Relaxed surfaces of Rb2Cu2TeS (Pmmn)

Miller indices refer to the conventional cell with roughly a = 5.1 Å, b = 5.3 Å, c = 15.2 Å. A slab's termination, or an adsorbate's site, needn't be the most stable one. Unless it was free, the lattice is the bulk crystal's, which may come from another functional.

A (001) slab (4 Cu, 4 Rb, 2 S and 2 Te atoms), relaxed in r2SCAN:
12
Lattice="5.0851 0 0 0 5.3259 0 0 0 27.66" pbc="T T F"
Rb 1.271 1.331 8.027
Te 3.814 3.994 8.185
Cu 0.002 3.994 10.283
Cu 2.541 3.994 10.283
S 1.271 3.994 12.015
Rb 3.814 1.331 12.326
Rb 1.271 3.994 15.334
S 3.814 1.331 15.645
Cu 2.545 1.331 17.377
Cu 5.083 1.331 17.377
Te 1.271 1.331 19.475
Rb 3.814 3.994 19.633

A (001) slab (4 Cu, 4 Rb, 2 S and 2 Te atoms), relaxed in r2SCAN:
12
Lattice="5.0851 0 0 0 5.3259 0 0 0 28.0998" pbc="T T F"
Rb 1.271 3.994 8.025
S 3.814 1.331 8.214
Cu 2.555 1.331 9.952
Cu 5.073 1.331 9.952
Te 1.271 1.331 12.041
Rb 3.814 3.994 12.325
Rb 1.271 1.331 15.775
Te 3.814 3.994 16.059
Cu 0.012 3.994 18.148
Cu 2.53 3.994 18.148
S 1.271 3.994 19.886
Rb 3.814 1.331 20.075
